Relaxed structures from a DFT study of the reaction Ge2H5* → GeH2* + GeH3* (decomposition of an adsorbed fragment; the group's GeH3 moves to a surface Si atom that is two bonds from its site, and its Ge atom bonds to a surface Si atom that is bonded to its site) at the two atoms of one dimer (Si-Ge2H5 and Si-H) on otherwise clean Si0.5Ge0.5(001)-2×1, strained to the lattice of Si (−2.0%)

They can include metastable forms and reference structures, such as a clean host or a free molecule. Learned potentials proposed many of the starting structures, and made any amorphous part.

A slab (Ge57H38Si57), relaxed in r2SCAN+rVV10 with the first 64 atoms held:
152
Lattice="15.3748 0 0 0 15.3748 0 0 0 27.5" pbc="T T F"
H 1.922 0.803 6.033
H 5.766 0.766 6
H 9.609 0.803 6.033
H 13.453 0.766 6
H 1.922 3.04 6.033
H 9.609 3.04 6.033
H 5.766 3.078 6
H 13.453 3.078 6
H 1.922 4.647 6.033
H 5.766 4.647 6.033
H 9.609 4.61 6
H 13.453 4.61 6
H 1.922 6.884 6.033
H 5.766 6.884 6.033
H 9.609 6.921 6
H 13.453 6.921 6
H 1.922 8.453 6
H 5.766 8.453 6
H 9.609 8.453 6
H 13.453 8.491 6.033
H 13.453 10.728 6.033
H 1.922 10.765 6
H 5.766 10.765 6
H 9.609 10.765 6
H 1.922 12.335 6.033
H 5.766 12.335 6.033
H 9.609 12.297 6
H 13.453 12.335 6.033
H 1.922 14.571 6.033
H 5.766 14.571 6.033
H 9.609 14.609 6
H 13.453 14.571 6.033
Si 1.922 1.922 7.018
Ge 5.766 1.922 7.018
Si 9.609 1.922 7.018
Ge 13.453 1.922 7.018
Si 1.922 5.766 7.018
Si 5.766 5.766 7.018
Ge 9.609 5.766 7.018
Ge 13.453 5.766 7.018
Ge 1.922 9.609 7.018
Ge 5.766 9.609 7.018
Ge 9.609 9.609 7.018
Si 13.453 9.609 7.018
Si 1.922 13.453 7.018
Si 5.766 13.453 7.018
Ge 9.609 13.453 7.018
Si 13.453 13.453 7.018
Si 0 1.922 8.424
Ge 3.844 1.922 8.424
Si 7.687 1.922 8.424
Ge 11.531 1.922 8.424
Ge 0 5.766 8.424
Si 3.844 5.766 8.424
Ge 7.687 5.766 8.424
Ge 11.531 5.766 8.424
Ge 0 9.609 8.424
Si 3.844 9.609 8.424
Si 7.687 9.609 8.424
Si 11.531 9.609 8.424
Ge 0 13.453 8.424
Ge 3.844 13.453 8.424
Si 7.687 13.453 8.424
Si 11.531 13.453 8.424
Si 7.67 -0.001 9.793
Si 15.316 0.028 9.816
Ge 7.676 3.816 9.835
Si 11.598 3.846 9.834
Ge 15.325 3.816 9.846
Si 3.892 3.868 9.788
Ge 3.824 7.686 9.816
Ge 7.665 7.714 9.843
Ge 11.549 7.715 9.837
Si 15.344 7.686 9.825
Ge 3.877 11.505 9.832
Si 7.702 11.528 9.769
Si 11.566 11.535 9.774
Si 15.366 11.533 9.816
Ge 11.545 15.344 9.863
Ge 3.833 15.372 9.874
Si 1.847 0.024 11.149
Ge 1.975 3.811 11.143
Si 1.868 7.712 11.144
Si 1.908 11.51 11.118
Si 9.631 11.534 11.073
Ge 9.661 3.809 11.179
Si 9.607 7.725 11.161
Si 9.559 15.347 11.163
Si 13.463 0.005 11.305
Ge 5.749 3.838 11.313
Si 13.438 3.833 11.317
Ge 5.733 7.698 11.329
Ge 13.476 7.714 11.326
Ge 5.836 11.531 11.285
Ge 13.47 11.546 11.277
Ge 5.79 15.363 11.319
Si 9.668 9.649 12.433
Si 1.922 1.893 12.522
Si 9.598 1.866 12.53
Ge 1.913 5.783 12.538
Ge 9.658 5.802 12.533
Si 1.907 9.626 12.467
Ge 1.902 13.442 12.499
Si 9.587 13.409 12.461
Si 13.436 1.921 12.692
Si 13.476 9.641 12.747
Si 13.484 13.481 12.713
Ge 5.72 1.916 12.814
Ge 13.471 5.748 12.796
Ge 5.742 5.766 12.806
Ge 5.748 9.625 12.798
Ge 5.797 13.431 12.819
Si 7.866 9.632 13.923
Ge 0.041 1.872 14.038
Si 0.099 9.553 13.995
Si 3.679 9.703 14.032
Ge 11.451 9.705 14.027
Ge 11.457 13.3 13.991
Ge 7.784 1.763 14.126
Si 3.686 1.995 14.08
Ge 11.469 2.049 14.074
Ge 7.782 5.833 14.138
Si 0.087 5.917 14.125
Si 3.746 13.273 14.078
Si 7.857 13.519 14.062
Si 0.039 13.574 14.076
Ge 3.756 5.633 14.222
Ge 11.446 5.724 14.171
Si 0.952 3.899 14.848
Si 2.8 7.697 14.815
Si 0.944 11.57 14.785
Ge 2.861 15.307 14.885
Ge 10.543 15.346 14.871
Ge 8.777 3.8 15.001
Si 8.66 11.536 15.009
Si 8.499 7.818 15.258
Si 10.891 7.759 15.285
Si 0.575 7.775 15.516
Si 8.254 15.277 15.606
Ge 0.478 0.004 15.689
Si 11.073 3.844 15.654
Ge 3.222 11.484 15.66
Ge 11.044 11.52 15.707
Ge 3.21 3.738 15.753
H 7.705 11.51 16.459
H 11.374 7.839 16.696
H 5.878 8.07 17.183
Ge 7.389 8.286 17.305
Ge 7.633 10.637 17.843
H 7.888 7.55 18.548
H 8.918 11.057 18.542
H 6.42 11.331 18.457

A slab (Ge57H38Si57), relaxed in r2SCAN+rVV10 with the first 64 atoms held:
152
Lattice="15.3748 0 0 0 15.3748 0 0 0 27.5" pbc="T T F"
H 1.922 0.803 6.033
H 5.766 0.766 6
H 9.609 0.803 6.033
H 13.453 0.766 6
H 1.922 3.04 6.033
H 9.609 3.04 6.033
H 5.766 3.078 6
H 13.453 3.078 6
H 1.922 4.647 6.033
H 5.766 4.647 6.033
H 9.609 4.61 6
H 13.453 4.61 6
H 1.922 6.884 6.033
H 5.766 6.884 6.033
H 9.609 6.921 6
H 13.453 6.921 6
H 1.922 8.453 6
H 5.766 8.453 6
H 9.609 8.453 6
H 13.453 8.491 6.033
H 13.453 10.728 6.033
H 1.922 10.765 6
H 5.766 10.765 6
H 9.609 10.765 6
H 1.922 12.335 6.033
H 5.766 12.335 6.033
H 9.609 12.297 6
H 13.453 12.335 6.033
H 1.922 14.571 6.033
H 5.766 14.571 6.033
H 9.609 14.609 6
H 13.453 14.571 6.033
Si 1.922 1.922 7.018
Ge 5.766 1.922 7.018
Si 9.609 1.922 7.018
Ge 13.453 1.922 7.018
Si 1.922 5.766 7.018
Si 5.766 5.766 7.018
Ge 9.609 5.766 7.018
Ge 13.453 5.766 7.018
Ge 1.922 9.609 7.018
Ge 5.766 9.609 7.018
Ge 9.609 9.609 7.018
Si 13.453 9.609 7.018
Si 1.922 13.453 7.018
Si 5.766 13.453 7.018
Ge 9.609 13.453 7.018
Si 13.453 13.453 7.018
Si 0 1.922 8.424
Ge 3.844 1.922 8.424
Si 7.687 1.922 8.424
Ge 11.531 1.922 8.424
Ge 0 5.766 8.424
Si 3.844 5.766 8.424
Ge 7.687 5.766 8.424
Ge 11.531 5.766 8.424
Ge 0 9.609 8.424
Si 3.844 9.609 8.424
Si 7.687 9.609 8.424
Si 11.531 9.609 8.424
Ge 0 13.453 8.424
Ge 3.844 13.453 8.424
Si 7.687 13.453 8.424
Si 11.531 13.453 8.424
Si 7.694 0.002 9.778
Si 15.344 0.028 9.807
Ge 7.629 3.818 9.843
Si 11.562 3.84 9.827
Ge 15.292 3.813 9.839
Si 3.854 3.87 9.788
Si 0.02 7.688 9.821
Ge 3.885 7.69 9.817
Ge 7.7 7.712 9.844
Ge 11.583 7.717 9.844
Ge 3.844 11.501 9.839
Si 7.671 11.529 9.79
Si 11.526 11.532 9.775
Si 15.339 11.532 9.821
Ge 3.872 0.001 9.867
Ge 11.58 15.344 9.863
Si 1.886 0.033 11.122
Ge 1.925 3.815 11.143
Si 1.932 7.723 11.13
Si 1.87 11.511 11.134
Si 9.602 11.528 11.102
Si 9.586 15.359 11.14
Ge 9.622 3.795 11.17
Si 9.647 7.711 11.172
Ge 5.835 -0.001 11.31
Si 13.396 3.813 11.299
Ge 5.689 3.855 11.328
Ge 13.532 7.709 11.317
Ge 5.786 11.519 11.311
Ge 13.418 11.547 11.268
Si 13.51 15.373 11.306
Ge 5.79 7.701 11.353
Si 1.924 1.887 12.511
Si 9.59 1.857 12.529
Ge 1.922 5.798 12.517
Ge 9.6 5.776 12.536
Si 1.908 9.618 12.482
Si 9.578 9.631 12.466
Si 9.575 13.439 12.456
Ge 1.897 13.47 12.478
Si 13.43 1.913 12.689
Si 13.504 9.639 12.733
Si 13.479 13.47 12.718
Ge 5.71 1.918 12.806
Ge 13.514 5.728 12.763
Ge 5.792 5.772 12.839
Ge 5.771 13.45 12.808
Ge 5.779 9.621 12.852
Ge 0.041 2.046 14.027
Ge 11.465 9.568 13.989
Si 0.103 9.716 14.018
Si 0.049 13.284 14.043
Ge 11.446 13.624 14.002
Si 3.676 1.778 14.074
Ge 11.456 1.826 14.053
Ge 7.765 2.009 14.136
Si 0.117 5.64 14.12
Ge 11.499 5.808 14.133
Si 3.687 9.508 14.052
Si 7.864 9.694 14.061
Si 7.824 13.331 14.053
Si 3.721 13.613 14.077
Ge 7.826 5.719 14.188
Ge 3.758 5.939 14.177
Si 0.956 7.695 14.8
Ge 2.817 11.564 14.847
Si 8.695 15.337 14.834
Ge 2.816 3.839 14.913
Si 10.513 3.821 14.876
Ge 10.49 11.588 14.876
Ge 0.908 15.325 14.9
Si 10.767 7.73 15.328
Si 8.378 7.769 15.309
Si 0.516 11.501 15.536
Si 0.515 3.838 15.607
Si 3.151 7.792 15.603
Si 8.204 11.527 15.551
Ge 3.285 0.001 15.719
Ge 10.974 0.005 15.715
Ge 8.274 3.831 15.792
H 11.368 7.789 16.691
H 6.048 8.332 17.431
Ge 7.522 7.924 17.521
H 7.569 6.533 18.162
H 10.073 9.834 18.26
Ge 8.738 9.48 18.909
H 7.941 10.761 19.11
H 9.02 8.844 20.269

A slab (Ge57H38Si57), relaxed in r2SCAN+rVV10 with the first 64 atoms held:
152
Lattice="15.3748 0 0 0 15.3748 0 0 0 25" pbc="T T F"
H 1.922 0.803 6.033
H 5.766 0.766 6
H 9.609 0.803 6.033
H 13.453 0.766 6
H 1.922 3.04 6.033
H 9.609 3.04 6.033
H 5.766 3.078 6
H 13.453 3.078 6
H 1.922 4.647 6.033
H 5.766 4.647 6.033
H 9.609 4.61 6
H 13.453 4.61 6
H 1.922 6.884 6.033
H 5.766 6.884 6.033
H 9.609 6.921 6
H 13.453 6.921 6
H 1.922 8.453 6
H 5.766 8.453 6
H 9.609 8.453 6
H 13.453 8.491 6.033
H 13.453 10.728 6.033
H 1.922 10.765 6
H 5.766 10.765 6
H 9.609 10.765 6
H 1.922 12.335 6.033
H 5.766 12.335 6.033
H 9.609 12.297 6
H 13.453 12.335 6.033
H 1.922 14.571 6.033
H 5.766 14.571 6.033
H 9.609 14.609 6
H 13.453 14.571 6.033
Si 1.922 1.922 7.018
Ge 5.766 1.922 7.018
Si 9.609 1.922 7.018
Ge 13.453 1.922 7.018
Si 1.922 5.766 7.018
Si 5.766 5.766 7.018
Ge 9.609 5.766 7.018
Ge 13.453 5.766 7.018
Ge 1.922 9.609 7.018
Ge 5.766 9.609 7.018
Ge 9.609 9.609 7.018
Si 13.453 9.609 7.018
Si 1.922 13.453 7.018
Si 5.766 13.453 7.018
Ge 9.609 13.453 7.018
Si 13.453 13.453 7.018
Si 0 1.922 8.424
Ge 3.844 1.922 8.424
Si 7.687 1.922 8.424
Ge 11.531 1.922 8.424
Ge 0 5.766 8.424
Si 3.844 5.766 8.424
Ge 7.687 5.766 8.424
Ge 11.531 5.766 8.424
Ge 0 9.609 8.424
Si 3.844 9.609 8.424
Si 7.687 9.609 8.424
Si 11.531 9.609 8.424
Ge 0 13.453 8.424
Ge 3.844 13.453 8.424
Si 7.687 13.453 8.424
Si 11.531 13.453 8.424
Si 7.67 -0.001 9.793
Si 15.316 0.028 9.816
Ge 7.676 3.816 9.835
Si 11.598 3.846 9.834
Ge 15.325 3.816 9.846
Si 3.892 3.868 9.788
Ge 3.824 7.686 9.816
Ge 7.665 7.714 9.843
Ge 11.549 7.715 9.838
Si 15.344 7.686 9.825
Ge 3.878 11.505 9.832
Si 7.702 11.528 9.769
Si 11.566 11.534 9.774
Si 15.366 11.533 9.816
Ge 11.545 15.344 9.863
Ge 3.834 15.372 9.874
Si 1.847 0.025 11.148
Ge 1.975 3.812 11.143
Si 1.868 7.713 11.144
Si 1.908 11.51 11.118
Si 9.631 11.534 11.073
Ge 9.661 3.809 11.179
Si 9.607 7.725 11.161
Si 9.559 15.347 11.163
Si 13.463 0.005 11.305
Ge 5.748 3.837 11.314
Si 13.438 3.833 11.317
Ge 5.733 7.697 11.329
Ge 13.476 7.714 11.326
Ge 5.836 11.532 11.285
Ge 13.47 11.545 11.276
Ge 5.79 15.363 11.32
Si 9.667 9.65 12.433
Si 1.921 1.893 12.522
Si 9.598 1.865 12.53
Ge 1.913 5.783 12.539
Ge 9.657 5.802 12.533
Si 1.907 9.627 12.466
Ge 1.904 13.443 12.498
Si 9.587 13.41 12.462
Si 13.436 1.922 12.691
Si 13.476 9.641 12.748
Si 13.484 13.48 12.712
Ge 5.719 1.915 12.816
Ge 13.471 5.747 12.796
Ge 5.741 5.765 12.807
Ge 5.748 9.625 12.798
Ge 5.797 13.432 12.82
Si 7.866 9.633 13.922
Ge 0.041 1.873 14.038
Si 0.1 9.553 13.995
Si 3.679 9.701 14.032
Ge 11.451 9.705 14.027
Ge 11.459 13.297 13.991
Ge 7.784 1.761 14.127
Si 3.685 1.992 14.08
Ge 11.47 2.049 14.072
Ge 7.781 5.834 14.139
Si 0.087 5.917 14.125
Si 3.746 13.273 14.079
Si 7.857 13.521 14.064
Si 0.04 13.574 14.074
Ge 3.755 5.63 14.223
Ge 11.446 5.723 14.172
Si 2.799 7.696 14.814
Si 0.945 11.57 14.784
Si 0.95 3.898 14.851
Ge 2.854 15.305 14.885
Ge 10.546 15.345 14.869
Ge 8.777 3.8 14.999
Si 8.659 11.536 15.008
Si 8.499 7.819 15.258
Si 10.892 7.758 15.284
Si 0.575 7.775 15.517
Si 8.261 15.276 15.609
Ge 0.474 0.003 15.688
Si 11.072 3.843 15.654
Ge 3.222 11.483 15.661
Ge 11.043 11.518 15.708
Ge 3.209 3.736 15.754
H 7.704 11.511 16.457
H 11.374 7.839 16.696
H 5.885 8.065 17.195
Ge 7.396 8.287 17.308
Ge 7.632 10.64 17.842
H 7.904 7.555 18.55
H 8.915 11.066 18.542
H 6.415 11.331 18.453

A slab (Ge57H38Si57), relaxed in r2SCAN+rVV10 with the first 64 atoms held:
152
Lattice="15.3748 0 0 0 15.3748 0 0 0 25" pbc="T T F"
H 1.922 0.803 6.033
H 5.766 0.766 6
H 9.609 0.803 6.033
H 13.453 0.766 6
H 1.922 3.04 6.033
H 9.609 3.04 6.033
H 5.766 3.078 6
H 13.453 3.078 6
H 1.922 4.647 6.033
H 5.766 4.647 6.033
H 9.609 4.61 6
H 13.453 4.61 6
H 1.922 6.884 6.033
H 5.766 6.884 6.033
H 9.609 6.921 6
H 13.453 6.921 6
H 1.922 8.453 6
H 5.766 8.453 6
H 9.609 8.453 6
H 13.453 8.491 6.033
H 13.453 10.728 6.033
H 1.922 10.765 6
H 5.766 10.765 6
H 9.609 10.765 6
H 1.922 12.335 6.033
H 5.766 12.335 6.033
H 9.609 12.297 6
H 13.453 12.335 6.033
H 1.922 14.571 6.033
H 5.766 14.571 6.033
H 9.609 14.609 6
H 13.453 14.571 6.033
Si 1.922 1.922 7.018
Ge 5.766 1.922 7.018
Si 9.609 1.922 7.018
Ge 13.453 1.922 7.018
Si 1.922 5.766 7.018
Si 5.766 5.766 7.018
Ge 9.609 5.766 7.018
Ge 13.453 5.766 7.018
Ge 1.922 9.609 7.018
Ge 5.766 9.609 7.018
Ge 9.609 9.609 7.018
Si 13.453 9.609 7.018
Si 1.922 13.453 7.018
Si 5.766 13.453 7.018
Ge 9.609 13.453 7.018
Si 13.453 13.453 7.018
Si 0 1.922 8.424
Ge 3.844 1.922 8.424
Si 7.687 1.922 8.424
Ge 11.531 1.922 8.424
Ge 0 5.766 8.424
Si 3.844 5.766 8.424
Ge 7.687 5.766 8.424
Ge 11.531 5.766 8.424
Ge 0 9.609 8.424
Si 3.844 9.609 8.424
Si 7.687 9.609 8.424
Si 11.531 9.609 8.424
Ge 0 13.453 8.424
Ge 3.844 13.453 8.424
Si 7.687 13.453 8.424
Si 11.531 13.453 8.424
Si 7.67 -0.001 9.794
Si 15.316 0.029 9.814
Ge 7.676 3.816 9.835
Si 11.598 3.846 9.834
Ge 15.326 3.815 9.846
Si 3.893 3.867 9.789
Ge 3.825 7.688 9.817
Ge 7.664 7.715 9.843
Ge 11.548 7.715 9.837
Si 15.345 7.686 9.825
Ge 3.878 11.505 9.833
Si 7.702 11.528 9.77
Si 11.565 11.534 9.774
Si 15.366 11.533 9.815
Ge 11.543 15.344 9.863
Ge 3.834 15.373 9.875
Si 1.847 0.028 11.147
Ge 1.976 3.813 11.143
Si 1.869 7.718 11.146
Si 1.908 11.511 11.118
Si 9.63 11.534 11.074
Ge 9.661 3.808 11.178
Si 9.607 7.724 11.162
Si 9.558 15.346 11.165
Si 13.462 0.005 11.301
Ge 5.749 3.838 11.315
Si 13.438 3.831 11.316
Ge 5.734 7.7 11.332
Ge 13.476 7.709 11.322
Ge 5.836 11.533 11.287
Ge 13.47 11.543 11.274
Ge 5.791 15.363 11.323
Si 9.666 9.649 12.434
Si 1.92 1.895 12.525
Si 9.597 1.866 12.53
Ge 1.915 5.786 12.534
Ge 9.659 5.8 12.531
Si 1.908 9.631 12.472
Ge 1.902 13.447 12.494
Si 9.584 13.408 12.464
Si 13.435 1.919 12.689
Si 13.475 9.635 12.742
Si 13.482 13.481 12.705
Ge 5.721 1.917 12.818
Ge 13.472 5.744 12.794
Ge 5.745 5.767 12.807
Ge 5.75 9.629 12.803
Ge 5.798 13.432 12.824
Si 7.868 9.634 13.93
Ge 0.036 1.862 14.042
Si 0.092 9.541 13.997
Si 3.68 9.71 14.04
Ge 11.454 9.701 14.023
Ge 11.461 13.295 13.987
Ge 7.786 1.76 14.129
Si 3.686 2 14.083
Ge 11.469 2.049 14.071
Ge 7.786 5.833 14.138
Si 0.09 5.905 14.117
Si 3.742 13.283 14.076
Si 7.858 13.512 14.072
Si 0.036 13.569 14.064
Ge 3.756 5.64 14.218
Ge 11.447 5.721 14.17
Si 0.951 3.886 14.848
Si 2.802 7.703 14.818
Si 0.929 11.561 14.773
Ge 2.848 15.315 14.883
Ge 10.552 15.343 14.868
Ge 8.779 3.799 15
Si 8.679 11.534 15.012
Si 8.502 7.817 15.261
Si 10.895 7.757 15.283
Si 0.575 7.762 15.51
Si 8.269 15.274 15.608
Si 11.074 3.842 15.655
Ge 3.2 11.496 15.655
Ge 11.065 11.515 15.704
Ge 0.467 15.366 15.688
Ge 3.211 3.745 15.752
H 7.926 11.475 16.56
H 11.381 7.837 16.693
H 5.942 7.713 17.271
Ge 7.383 8.23 17.319
H 5.699 11.164 17.443
Ge 7.104 10.613 17.677
H 8.05 7.687 18.581
H 7.741 11.208 18.93

A slab (Ge57H38Si57), relaxed in r2SCAN+rVV10 with the first 64 atoms held:
152
Lattice="15.3748 0 0 0 15.3748 0 0 0 25" pbc="T T F"
H 1.922 0.803 6.033
H 5.766 0.766 6
H 9.609 0.803 6.033
H 13.453 0.766 6
H 1.922 3.04 6.033
H 9.609 3.04 6.033
H 5.766 3.078 6
H 13.453 3.078 6
H 1.922 4.647 6.033
H 5.766 4.647 6.033
H 9.609 4.61 6
H 13.453 4.61 6
H 1.922 6.884 6.033
H 5.766 6.884 6.033
H 9.609 6.921 6
H 13.453 6.921 6
H 1.922 8.453 6
H 5.766 8.453 6
H 9.609 8.453 6
H 13.453 8.491 6.033
H 13.453 10.728 6.033
H 1.922 10.765 6
H 5.766 10.765 6
H 9.609 10.765 6
H 1.922 12.335 6.033
H 5.766 12.335 6.033
H 9.609 12.297 6
H 13.453 12.335 6.033
H 1.922 14.571 6.033
H 5.766 14.571 6.033
H 9.609 14.609 6
H 13.453 14.571 6.033
Si 1.922 1.922 7.018
Ge 5.766 1.922 7.018
Si 9.609 1.922 7.018
Ge 13.453 1.922 7.018
Si 1.922 5.766 7.018
Si 5.766 5.766 7.018
Ge 9.609 5.766 7.018
Ge 13.453 5.766 7.018
Ge 1.922 9.609 7.018
Ge 5.766 9.609 7.018
Ge 9.609 9.609 7.018
Si 13.453 9.609 7.018
Si 1.922 13.453 7.018
Si 5.766 13.453 7.018
Ge 9.609 13.453 7.018
Si 13.453 13.453 7.018
Si 0 1.922 8.424
Ge 3.844 1.922 8.424
Si 7.687 1.922 8.424
Ge 11.531 1.922 8.424
Ge 0 5.766 8.424
Si 3.844 5.766 8.424
Ge 7.687 5.766 8.424
Ge 11.531 5.766 8.424
Ge 0 9.609 8.424
Si 3.844 9.609 8.424
Si 7.687 9.609 8.424
Si 11.531 9.609 8.424
Ge 0 13.453 8.424
Ge 3.844 13.453 8.424
Si 7.687 13.453 8.424
Si 11.531 13.453 8.424
Si 7.665 0.004 9.793
Si 15.311 0.035 9.814
Si 11.61 3.811 9.841
Ge 15.342 3.82 9.833
Si 3.876 3.865 9.768
Ge 3.828 7.696 9.812
Ge 11.577 7.732 9.825
Si 15.355 7.692 9.824
Ge 3.868 11.5 9.833
Si 7.686 11.523 9.77
Si 11.543 11.522 9.788
Si 15.356 11.531 9.816
Ge 3.834 0.004 9.88
Ge 7.677 3.795 9.857
Ge 7.679 7.715 9.851
Ge 11.53 15.356 9.875
Si 1.843 0.025 11.146
Ge 1.979 3.822 11.145
Si 1.876 7.716 11.146
Si 9.649 7.742 11.141
Si 9.595 11.444 11.091
Si 1.897 11.51 11.117
Ge 9.679 3.695 11.21
Si 9.535 15.323 11.181
Ge 5.8 0.007 11.332
Si 13.457 0.03 11.306
Ge 5.716 3.861 11.283
Si 13.465 3.865 11.296
Ge 5.732 7.733 11.322
Ge 13.492 7.748 11.322
Ge 5.822 11.513 11.289
Ge 13.459 11.541 11.275
Ge 9.78 5.762 12.377
Si 9.589 13.353 12.406
Si 1.908 1.898 12.512
Ge 1.947 5.79 12.548
Si 1.893 9.631 12.471
Si 9.587 9.6 12.543
Ge 1.895 13.445 12.496
Si 13.461 1.974 12.674
Ge 5.75 5.788 12.749
Si 13.491 13.491 12.683
Si 9.517 1.697 12.775
Ge 5.679 1.963 12.809
Ge 13.509 5.778 12.77
Ge 5.768 9.63 12.849
Si 13.437 9.657 12.777
Ge 5.755 13.43 12.79
Ge 7.904 5.871 13.799
Ge 11.45 13.342 13.914
Ge 0.047 1.895 14.039
Si 0.082 9.564 13.997
Si 3.67 9.718 14.029
Si 7.833 13.378 13.975
Si 3.656 2.015 14.08
Ge 11.54 2.296 14.091
Ge 11.478 5.838 14.1
Si 0.107 5.938 14.121
Si 7.817 9.617 14.129
Ge 11.408 9.774 14.082
Si 3.729 13.274 14.084
Si 0.03 13.582 14.065
Ge 3.8 5.652 14.228
Ge 7.591 2.195 14.357
Si 8.514 0.088 14.784
Ge 10.867 0.12 14.841
Si 0.962 3.922 14.849
Si 2.812 7.71 14.816
Si 0.936 11.579 14.779
Ge 2.847 15.315 14.877
Si 8.444 7.641 15.31
Si 10.832 7.791 15.281
Si 8.601 11.527 15.305
Ge 8.549 4.223 15.465
Si 0.585 7.789 15.517
Si 11.019 4.034 15.606
Ge 0.465 0.011 15.68
Ge 3.209 11.488 15.671
Ge 11.051 11.644 15.736
Ge 3.22 3.761 15.756
H 7.63 11.903 16.528
H 11.371 7.762 16.674
H 6.139 5.978 16.979
Ge 7.675 6.04 16.992
H 6.437 10.272 17.511
Ge 7.997 10.448 17.569
H 8.152 6.114 18.451
H 8.075 11.556 18.671

A slab (Ge57H38Si57), relaxed in r2SCAN+rVV10 with the first 64 atoms held:
152
Lattice="15.3748 0 0 0 15.3748 0 0 0 25" pbc="T T F"
H 1.922 0.803 6.033
H 5.766 0.766 6
H 9.609 0.803 6.033
H 13.453 0.766 6
H 1.922 3.04 6.033
H 9.609 3.04 6.033
H 5.766 3.078 6
H 13.453 3.078 6
H 1.922 4.647 6.033
H 5.766 4.647 6.033
H 9.609 4.61 6
H 13.453 4.61 6
H 1.922 6.884 6.033
H 5.766 6.884 6.033
H 9.609 6.921 6
H 13.453 6.921 6
H 1.922 8.453 6
H 5.766 8.453 6
H 9.609 8.453 6
H 13.453 8.491 6.033
H 13.453 10.728 6.033
H 1.922 10.765 6
H 5.766 10.765 6
H 9.609 10.765 6
H 1.922 12.335 6.033
H 5.766 12.335 6.033
H 9.609 12.297 6
H 13.453 12.335 6.033
H 1.922 14.571 6.033
H 5.766 14.571 6.033
H 9.609 14.609 6
H 13.453 14.571 6.033
Si 1.922 1.922 7.018
Ge 5.766 1.922 7.018
Si 9.609 1.922 7.018
Ge 13.453 1.922 7.018
Si 1.922 5.766 7.018
Si 5.766 5.766 7.018
Ge 9.609 5.766 7.018
Ge 13.453 5.766 7.018
Ge 1.922 9.609 7.018
Ge 5.766 9.609 7.018
Ge 9.609 9.609 7.018
Si 13.453 9.609 7.018
Si 1.922 13.453 7.018
Si 5.766 13.453 7.018
Ge 9.609 13.453 7.018
Si 13.453 13.453 7.018
Si 0 1.922 8.424
Ge 3.844 1.922 8.424
Si 7.687 1.922 8.424
Ge 11.531 1.922 8.424
Ge 0 5.766 8.424
Si 3.844 5.766 8.424
Ge 7.687 5.766 8.424
Ge 11.531 5.766 8.424
Ge 0 9.609 8.424
Si 3.844 9.609 8.424
Si 7.687 9.609 8.424
Si 11.531 9.609 8.424
Ge 0 13.453 8.424
Ge 3.844 13.453 8.424
Si 7.687 13.453 8.424
Si 11.531 13.453 8.424
Si 7.672 0 9.807
Si 15.303 0.029 9.818
Ge 7.675 3.818 9.835
Si 11.599 3.846 9.839
Ge 15.311 3.817 9.848
Si 3.863 3.861 9.772
Ge 3.818 7.69 9.802
Ge 7.671 7.713 9.83
Ge 11.605 7.723 9.805
Si 15.359 7.684 9.822
Ge 3.891 11.502 9.84
Si 7.71 11.526 9.776
Si 11.561 11.533 9.784
Si 15.37 11.534 9.815
Ge 11.516 15.345 9.887
Ge 3.832 15.372 9.883
Si 1.836 0.023 11.148
Ge 1.961 3.809 11.145
Si 1.878 7.711 11.148
Si 9.655 7.778 11.074
Si 1.914 11.512 11.116
Si 9.627 11.534 11.1
Ge 9.654 3.792 11.196
Si 9.532 15.366 11.225
Si 13.449 0.012 11.312
Ge 5.721 3.781 11.277
Si 13.43 3.832 11.332
Ge 5.729 7.709 11.293
Ge 13.501 7.711 11.326
Ge 5.854 11.515 11.305
Ge 13.474 11.553 11.275
Ge 5.792 15.349 11.336
Ge 9.815 5.909 12.439
Si 9.691 9.621 12.437
Si 1.898 1.891 12.523
Ge 1.924 5.781 12.543
Si 1.926 9.628 12.464
Ge 1.902 13.442 12.501
Si 9.574 13.4 12.505
Si 9.54 1.891 12.619
Si 13.392 1.923 12.71
Ge 5.671 5.758 12.72
Si 13.501 9.644 12.733
Si 13.474 13.485 12.719
Ge 5.714 1.899 12.845
Ge 13.465 5.754 12.805
Ge 5.775 9.589 12.815
Ge 5.805 13.414 12.843
Ge 7.858 5.332 13.594
Si 7.903 9.489 13.931
Ge 0.015 1.868 14.04
Si 0.118 9.55 13.989
Si 3.696 9.687 14.031
Ge 11.486 9.711 14.016
Ge 11.456 13.314 14.013
Si 3.662 1.973 14.072
Ge 11.435 2.104 14.11
Si 0.092 5.911 14.124
Si 3.746 13.256 14.084
Si 7.847 13.464 14.126
Si 0.036 13.57 14.076
Ge 7.746 1.793 14.228
Ge 3.764 5.6 14.245
Ge 11.452 5.715 14.216
Si 0.945 3.886 14.848
Si 2.816 7.681 14.807
Si 0.955 11.569 14.781
Ge 2.846 15.285 14.888
Ge 10.54 15.37 14.875
Si 8.664 11.432 15.034
Si 10.991 7.788 15.321
Ge 8.584 3.878 15.369
Si 0.593 7.769 15.512
Si 8.628 7.974 15.639
Si 8.272 15.25 15.632
Si 11.03 3.878 15.725
Ge 3.23 11.467 15.665
Ge 11.055 11.506 15.691
Ge 0.465 15.373 15.689
Ge 3.204 3.703 15.764
Ge 7.658 5.889 16.556
H 6.127 6.009 16.574
H 7.962 11.08 16.572
H 11.626 7.851 16.673
Ge 8.035 9.578 17.335
H 6.566 9.524 17.774
H 8.17 5.943 18.007
H 8.916 9.934 18.533
